Relaxed surfaces of Ba3Sn4Ge2 (P-3m1)

Miller indices refer to the conventional cell with roughly a = 4.5 Å, c = 16.7 Å. A slab's termination, or an adsorbate's site, needn't be the most stable one. Unless it was free, the lattice is the bulk crystal's, which may come from another functional.

A (01-13) slab (12 Ba, 8 Ge and 16 Sn atoms), relaxed in r2SCAN:
36
Lattice="4.5566 0 0 -2.2783 20.4443 0 0 0 25.9955" pbc="T T F"
Sn 0 9.137 7.682
Sn 2.278 2.549 7.813
Ba 0 13.597 8.102
Ge 2.278 16.07 8.124
Ba 2.278 6.38 8.174
Sn 2.278 10.758 8.237
Ba 2.279 20.198 8.238
Ge 0 3.917 8.538
Sn 0 17.554 8.562
Sn 2.278 11.594 11.076
Sn 0 4.89 11.163
Ba 0 8.909 11.312
Ge 0 18.407 11.34
Ba 2.279 2.195 11.366
Ba 2.278 15.978 11.445
Ge 2.278 6.49 11.537
Sn 0 13.303 11.579
Sn 2.278 19.989 11.764
Sn 2.278 7.31 14.231
Sn 0 13.997 14.416
Ge 0 0.365 14.458
Ba 0 4.661 14.63
Ba 2.278 11.322 14.551
Ge 0 8.892 14.655
Ba 0 18.39 14.684
Sn 2.278 1.966 14.832
Sn 2.278 15.706 14.919
Sn 0 9.746 17.434
Ge 2.278 2.938 17.458
Ba 0 0.475 17.822
Ba 2.278 7.102 17.758
Sn 2.278 16.542 17.758
Ge 2.278 11.23 17.872
Ba 0 13.702 17.894
Sn 0 4.306 18.182
Sn 0 18.162 18.313

A (10-13) slab (12 Ba, 8 Ge and 16 Sn atoms), relaxed in r2SCAN:
36
Lattice="4.5566 0 0 2.2783 20.4443 0 0 0 27.2119" pbc="T T F"
Sn 2.278 6.358 7.867
Sn 2.278 19.637 8.174
Ge 4.557 13.131 8.394
Ba 2.278 2.291 8.682
Ba 4.557 9.395 8.766
Ba 2.278 15.974 8.874
Sn 4.557 5.657 9.396
Sn 2.278 12.389 9.636
Ge 4.557 19.27 9.693
Sn 4.557 3.296 11.071
Ge 2.278 10.093 11.11
Sn 4.557 17.078 11.357
Ba 2.278 6.874 11.923
Ba 2.278 20.3 11.954
Ba 4.557 13.623 12.059
Sn 4.557 10.134 12.73
Sn 2.278 3.467 12.836
Ge 2.278 17.13 12.994
Ge 4.557 7.764 14.218
Sn 2.278 0.982 14.376
Sn 2.278 14.759 14.482
Ba 2.278 11.27 15.153
Ba 4.557 4.593 15.258
Ba 4.557 18.019 15.289
Sn 2.278 7.815 15.855
Sn 4.557 1.153 16.141
Ge 4.557 14.8 16.101
Ge 2.278 5.623 17.519
Sn 4.557 12.504 17.576
Sn 2.278 19.236 17.816
Ba 4.557 8.919 18.338
Ba 2.278 15.498 18.445
Ba 2.278 2.158 18.53
Ge 2.278 11.762 18.818
Sn 4.557 5.256 19.038
Sn 4.557 18.535 19.345

A (10-13) slab (12 Ba, 8 Ge and 16 Sn atoms), relaxed in r2SCAN:
36
Lattice="4.5566 0 0 2.2783 20.4443 0 0 0 27.2119" pbc="T T F"
Sn 2.278 6.446 7.903
Sn 2.278 19.581 8.145
Ge 4.557 13.105 8.335
Ba 2.278 2.19 8.669
Ba 4.557 9.457 8.755
Ba 2.278 16.008 8.86
Sn 4.557 5.63 9.363
Sn 2.278 12.43 9.668
Ge 4.557 19.323 9.735
Sn 4.557 3.286 11.051
Ge 2.278 10.094 11.094
Sn 4.557 17.088 11.347
Ba 2.278 6.876 11.927
Ba 2.278 20.295 11.957
Ba 4.557 13.662 12.074
Sn 4.557 10.136 12.718
Sn 2.278 3.465 12.824
Ge 2.278 17.127 13.002
Ge 4.557 7.766 14.21
Sn 2.278 0.984 14.387
Sn 2.278 14.758 14.494
Ba 2.278 11.232 15.138
Ba 4.557 4.598 15.255
Ba 4.557 18.017 15.285
Sn 2.278 7.805 15.865
Ge 4.557 14.8 16.118
Sn 4.557 1.163 16.161
Ge 2.278 5.57 17.477
Sn 4.557 12.463 17.544
Sn 2.278 19.263 17.849
Ba 4.557 8.885 18.352
Ba 2.278 2.258 18.543
Ba 2.278 15.436 18.457
Ge 2.278 11.788 18.877
Sn 4.557 5.312 19.067
Sn 4.557 18.447 19.309

A (01-12) slab (18 Ba, 12 Ge and 24 Sn atoms), relaxed in r2SCAN:
54
Lattice="9.1132 0 0 0 18.442 0 0 0 26.4996" pbc="T T F"
Sn 2.286 2.702 7.893
Sn 6.836 2.683 7.882
Ba 0.009 18.236 8.223
Ba 2.28 6.29 9.049
Ge -0.001 3.545 9.141
Ge 4.565 3.567 9.13
Ba 6.837 6.26 9.092
Sn 9.109 9.005 9.144
Sn 4.564 8.997 9.157
Sn 2.283 10.609 9.77
Sn 6.834 10.619 9.785
Ba 0.003 13.349 10.298
Ba 4.554 13.376 10.269
Ge 2.217 15.99 10.409
Ge 6.894 15.994 10.418
Sn 4.552 17.267 11.215
Ba 2.323 1.521 11.39
Ba 6.79 1.501 11.381
Sn 0.002 17.258 11.489
Sn 9.097 4.327 11.738
Sn 4.574 4.361 11.733
Ge 2.272 5.854 12.283
Ge 6.839 5.854 12.431
Ba 0.003 8.318 12.685
Ba 4.552 8.31 12.686
Sn 2.279 11.014 12.776
Sn 6.834 11 12.793
Sn 0 12.494 13.723
Sn 4.557 12.508 13.707
Ba 2.275 15.191 13.815
Ba 6.839 15.198 13.813
Ge 4.553 17.654 14.069
Ge 0.007 17.654 14.217
Sn 2.294 0.739 14.762
Sn 6.818 0.705 14.767
Sn 2.277 6.25 15.01
Ba 9.069 3.546 15.11
Ba 4.602 3.565 15.119
Sn 6.839 6.241 15.284
Ge 0.061 7.518 16.09
Ge 4.498 7.514 16.082
Ba 6.837 10.132 16.231
Ba 2.275 10.159 16.201
Sn 4.557 12.89 16.715
Sn 9.109 12.899 16.729
Sn 6.828 14.512 17.342
Ge 2.279 1.521 17.359
Ge 6.827 1.499 17.37
Sn 2.283 14.504 17.355
Ba 4.554 17.248 17.408
Ba 9.112 17.218 17.451
Ba 2.269 5.273 18.277
Sn 4.555 2.383 18.617
Sn 9.106 2.364 18.607

A (01-12) slab (18 Ba, 12 Ge and 24 Sn atoms), relaxed in r2SCAN:
54
Lattice="9.1132 0 0 0 18.442 0 0 0 26.4996" pbc="T T F"
Sn 2.286 2.67 7.912
Sn 6.826 2.659 7.905
Ba 9.111 18.229 8.23
Ba 2.274 6.283 9.037
Ge 9.109 3.551 9.131
Ge 4.56 3.652 9.087
Ba 6.841 6.262 9.099
Sn 4.56 9.01 9.132
Sn 9.109 9.029 9.118
Sn 2.284 10.609 9.798
Sn 6.828 10.612 9.813
Ba 0 13.353 10.298
Ba 4.553 13.38 10.268
Ge 2.212 15.985 10.43
Ge 6.899 16.001 10.418
Sn 4.551 17.257 11.233
Ba 2.328 1.529 11.39
Ba 6.781 1.509 11.382
Sn 0.002 17.267 11.503
Sn 9.097 4.326 11.736
Sn 4.572 4.353 11.733
Ge 2.272 5.854 12.271
Ge 6.839 5.85 12.426
Ba 0.003 8.314 12.669
Ba 4.553 8.301 12.678
Sn 2.28 11.003 12.786
Sn 6.833 10.993 12.804
Sn 4.558 12.515 13.695
Sn 9.112 12.505 13.713
Ba 2.275 15.195 13.831
Ba 6.839 15.207 13.822
Ge 4.553 17.658 14.074
Ge 0.006 17.654 14.228
Sn 2.294 0.74 14.763
Sn 6.82 0.713 14.767
Sn 2.276 6.241 14.996
Ba 9.063 3.537 15.11
Ba 4.611 3.558 15.118
Sn 6.841 6.251 15.266
Ge 0.066 7.523 16.069
Ge 4.493 7.508 16.082
Ba 6.838 10.128 16.232
Ba 2.278 10.156 16.202
Sn 4.563 12.896 16.687
Sn 9.108 12.899 16.701
Ge 6.832 1.414 17.413
Ge 2.283 1.515 17.369
Sn 2.283 14.479 17.382
Sn 6.831 14.498 17.368
Ba 4.551 17.247 17.401
Ba 0.004 17.225 17.463
Ba 2.281 5.28 18.27
Sn 4.566 2.408 18.595
Sn 9.105 2.396 18.588

A (01-11) slab (9 Ba, 6 Ge and 12 Sn atoms), relaxed in r2SCAN:
27
Lattice="4.5566 0 0 -2.2783 17.1287 0 0 0 29.6697" pbc="T T F"
Sn 2.278 2.696 7.752
Ge 0 3.291 9.15
Ba 2.278 5.95 9.745
Sn 0 8.564 10.34
Ba 2.278 0.819 11.005
Sn 2.278 10 11.277
Sn 0 3.473 11.835
Ba 0 12.614 12.236
Ge 2.278 4.768 12.834
Ge 2.278 15.248 12.8
Ba 0 7.07 13.689
Sn 0 16.311 14.061
Sn 2.278 9.713 14.264
Ba 0 1.818 14.835
Sn 0 11.052 15.406
Sn 2.278 4.454 15.609
Ba 2.278 13.695 15.981
Ge 0 15.997 16.836
Ge 0 5.517 16.87
Ba 2.278 8.151 17.433
Sn 0 0.163 17.835
Sn 0 10.765 18.393
Ba 2.278 2.818 18.665
Sn 2.278 12.201 19.329
Ba 0 14.815 19.925
Ge 0 0.346 20.519
Sn 2.278 0.941 21.918
